Relaxed structures: Fm-3m NbN(100) on P63/mmc CuScO2(10-10)

7 cells of NbN(100) on 2 of CuScO2(10-10), with [011] along [1-210]; the film is strained by +4.4% and +3.1% in the plane and −1.2% along its normal. The learned potential PET-MAD placed the film on the substrate, for up to three pairs of terminations. DFT then relaxed up to 6 Å on each side of the interface, with the rest of the substrate held and the rest of the film rigid, and the same atoms of each slab alone.

The interface (28 Cu, 42 N, 42 Nb, 56 O and 28 Sc atoms), relaxed in r2SCAN+rVV10:
196
Lattice="3.2121 0 0 0 22.7561 0 0 0 44.8" pbc="T T F"
O 1.606 1.024 6.923
O 1.598 4.655 6.932
O 1.606 12.402 6.923
O 1.598 16.033 6.932
Cu 1.605 2.839 6.964
Cu 1.605 14.217 6.964
Sc 3.211 0.205 7.797
Sc 3.204 5.48 7.799
Sc 3.211 11.583 7.797
Sc 3.204 16.858 7.799
O 1.606 6.707 8.652
O 1.609 10.358 8.654
O 1.606 18.085 8.652
O 1.609 21.736 8.654
Cu 1.608 8.532 8.794
Cu 1.608 19.91 8.794
O 0.001 1.018 9.658
Cu 3.212 2.844 9.662
O 3.21 4.671 9.661
O 0.001 12.397 9.658
Cu 3.212 14.222 9.662
O 3.21 16.049 9.661
Sc 1.604 5.744 10.532
Sc 1.607 11.324 10.531
Sc 1.604 17.122 10.532
Sc 1.607 22.702 10.531
Cu 0 8.534 11.437
Cu 0 19.912 11.437
O 3.211 6.718 11.468
O 0.001 10.351 11.467
O 3.211 18.096 11.468
O 0.001 21.729 11.467
O 1.606 1.02 12.37
Cu 1.606 2.845 12.37
O 1.606 4.669 12.37
O 1.606 12.398 12.37
Cu 1.606 14.223 12.37
O 1.606 16.047 12.37
Sc 0 0 13.297
Sc 0 5.689 13.297
Sc 0 11.378 13.297
Sc 0 17.067 13.297
O 1.606 6.709 14.224
Cu 1.606 8.534 14.224
O 1.606 10.358 14.224
O 1.606 18.087 14.224
Cu 1.606 19.912 14.224
O 1.606 21.736 14.224
O 0 1.02 15.151
Cu 0 2.845 15.151
O 0 4.669 15.151
O 0 12.398 15.151
Cu 0 14.223 15.151
O 0 16.047 15.151
Sc 1.606 0 16.079
Sc 1.606 5.689 16.079
Sc 1.606 11.378 16.079
Sc 1.606 17.067 16.079
O 0 6.709 17.006
Cu 0 8.534 17.006
O 0 10.358 17.006
O 0 18.087 17.006
Cu 0 19.912 17.006
O 0 21.736 17.006
O 1.606 1.02 17.933
Cu 1.606 2.845 17.933
O 1.606 4.669 17.933
O 1.606 12.398 17.933
Cu 1.606 14.223 17.933
O 1.606 16.047 17.933
Sc 0 0 18.86
Sc 0 5.689 18.86
Sc 0 11.378 18.86
Sc 0 17.067 18.86
O 1.606 6.709 19.788
Cu 1.606 8.534 19.788
O 1.606 10.358 19.788
O 1.606 18.087 19.788
Cu 1.606 19.912 19.788
O 1.606 21.736 19.788
O 3.211 1.021 20.74
Cu 0.003 2.835 20.72
O 0.007 4.649 20.717
O 3.209 12.393 20.684
Cu 3.211 14.215 20.68
O 0.001 16.041 20.67
Sc 1.602 11.321 21.617
Sc 1.608 17.107 21.591
Sc 1.605 0.019 21.684
Sc 1.615 5.652 21.661
O 0.012 6.712 22.491
Cu 0.004 8.566 22.513
Cu 0 19.859 22.514
O 3.211 21.711 22.511
O 3.207 10.401 22.581
O 0.002 18.022 22.571
Cu 1.604 14.203 23.134
O 1.597 12.467 23.337
O 1.609 15.945 23.291
Cu 1.614 2.822 23.634
O 1.604 0.966 23.716
O 1.623 4.681 23.652
Sc 0.022 5.894 24.446
Sc 3.202 11.722 24.441
Sc 0.003 16.692 24.373
Sc 3.209 22.49 24.494
Cu 1.609 8.888 24.556
Cu 1.606 19.518 24.552
O 1.631 7.118 24.884
O 1.601 21.277 24.914
O 1.609 17.768 25.044
O 1.595 10.631 25.072
N 0.009 15.812 26.518
N 3.198 12.583 26.6
N 0.034 5.779 26.702
N 0.024 2.836 26.767
N 3.205 22.578 26.786
Nb 1.65 7.388 27.029
Nb 1.621 14.288 26.965
Nb 1.614 1.399 27.133
Nb 1.654 4.291 27.105
Nb 1.591 11.004 27.114
Nb 1.613 17.397 27.068
Nb 1.578 20.962 27.087
N 3.188 9.167 27.16
N 3.205 18.978 27.181
Nb 3.193 12.363 28.939
Nb 3.189 15.7 28.9
Nb 3.148 6.058 28.981
N 1.59 14.079 29.025
Nb 3.187 22.088 28.986
Nb 3.179 2.706 29.086
N 1.571 4.402 29.141
N 1.58 1.059 29.161
N 1.552 7.601 29.191
Nb 3.171 9.082 29.195
N 1.586 10.766 29.239
N 1.588 17.299 29.177
N 1.587 20.515 29.234
Nb 3.196 18.871 29.256
N 0.057 6.074 31.214
N 0.004 12.598 31.177
N 0.006 15.796 31.169
N 3.202 22.341 31.208
N 0.009 2.832 31.266
N 0.053 9.288 31.346
Nb 1.613 17.464 31.317
Nb 1.612 1.244 31.357
Nb 1.651 4.534 31.409
Nb 1.712 7.683 31.367
Nb 1.598 11.08 31.392
Nb 1.617 14.259 31.366
N 3.204 19.072 31.389
Nb 1.584 20.831 31.398
N 1.535 0.833 33.446
Nb 3.141 2.458 33.446
N 1.535 4.084 33.446
Nb 3.141 5.709 33.446
N 1.535 7.335 33.446
Nb 3.141 8.96 33.446
N 1.535 10.586 33.446
Nb 3.141 12.211 33.446
N 1.535 13.837 33.446
Nb 3.141 15.462 33.446
N 1.535 17.087 33.446
Nb 3.141 18.713 33.446
N 1.535 20.338 33.446
Nb 3.141 21.964 33.446
N 3.15 2.475 35.586
N 3.15 5.726 35.586
N 3.15 8.976 35.586
N 3.15 12.227 35.586
N 3.15 15.478 35.586
N 3.15 18.729 35.586
N 3.15 21.98 35.586
Nb 1.544 0.846 35.725
Nb 1.544 4.097 35.725
Nb 1.544 7.348 35.725
Nb 1.544 10.599 35.725
Nb 1.544 13.85 35.725
Nb 1.544 17.1 35.725
Nb 1.544 20.351 35.725
Nb 3.147 2.468 37.637
Nb 3.147 5.719 37.637
Nb 3.147 8.969 37.637
Nb 3.147 12.22 37.637
Nb 3.147 15.471 37.637
Nb 3.147 18.722 37.637
Nb 3.147 21.973 37.637
N 1.546 0.845 37.894
N 1.546 4.096 37.894
N 1.546 7.347 37.894
N 1.546 10.598 37.894
N 1.546 13.849 37.894
N 1.546 17.1 37.894
N 1.546 20.351 37.894

The strained slab of Fm-3m NbN(100) alone (42 N and 42 Nb atoms), relaxed in r2SCAN+rVV10:
84
Lattice="3.2121 0 0 0 22.7561 0 0 0 25.6" pbc="T T F"
N 2.989 6.18 7.144
N 2.999 15.942 7.12
N 3.158 3.013 7.253
N 0.182 12.672 7.276
N 0.183 22.543 7.276
N 3.16 9.343 7.428
Nb 1.384 4.658 7.515
Nb 1.342 7.667 7.534
Nb 1.397 14.453 7.495
Nb 1.352 17.456 7.531
N 3.098 19.056 7.46
Nb 1.553 1.484 7.558
Nb 1.978 11.141 7.591
Nb 1.966 20.99 7.586
Nb 0.067 6.058 9.434
Nb 0.057 15.789 9.404
Nb 0.117 2.779 9.509
Nb 0.118 12.467 9.492
N 1.658 14.178 9.546
N 1.632 17.428 9.539
Nb 0.16 22.184 9.454
N 1.709 1.144 9.587
N 1.677 4.456 9.577
N 1.633 7.679 9.565
Nb 3.159 9.252 9.643
N 1.645 10.877 9.659
Nb 3.169 19.001 9.681
N 1.675 20.616 9.665
N 0.044 6.222 11.649
N 0.022 15.958 11.635
N 0.073 2.961 11.701
N 3.204 12.758 11.666
Nb 1.595 17.585 11.723
N 0.064 22.489 11.655
Nb 1.695 1.367 11.755
Nb 1.647 4.684 11.826
Nb 1.607 7.855 11.751
N 0.01 9.456 11.774
Nb 1.586 11.212 11.829
Nb 1.634 14.426 11.815
N 0.013 19.203 11.807
Nb 1.667 20.982 11.845
N 1.608 0.988 13.874
Nb 0.002 2.614 13.874
N 1.608 4.239 13.874
Nb 0.002 5.864 13.874
N 1.608 7.49 13.874
Nb 0.002 9.115 13.874
N 1.608 10.741 13.874
Nb 0.002 12.366 13.874
N 1.608 13.992 13.874
Nb 0.002 15.617 13.874
N 1.608 17.242 13.874
Nb 0.002 18.868 13.874
N 1.608 20.493 13.874
Nb 0.002 22.119 13.874
N 0.011 2.63 16.015
N 0.011 5.881 16.015
N 0.011 9.131 16.015
N 0.011 12.382 16.015
N 0.011 15.633 16.015
N 0.011 18.884 16.015
N 0.011 22.135 16.015
Nb 1.617 1.001 16.154
Nb 1.617 4.252 16.154
Nb 1.617 7.503 16.154
Nb 1.617 10.754 16.154
Nb 1.617 14.005 16.154
Nb 1.617 17.255 16.154
Nb 1.617 20.506 16.154
Nb 0.008 2.623 18.066
Nb 0.008 5.873 18.066
Nb 0.008 9.124 18.066
Nb 0.008 12.375 18.066
Nb 0.008 15.626 18.066
Nb 0.008 18.877 18.066
Nb 0.008 22.128 18.066
N 1.619 1 18.322
N 1.619 4.251 18.322
N 1.619 7.502 18.322
N 1.619 10.753 18.322
N 1.619 14.004 18.322
N 1.619 17.255 18.322
N 1.619 20.506 18.322
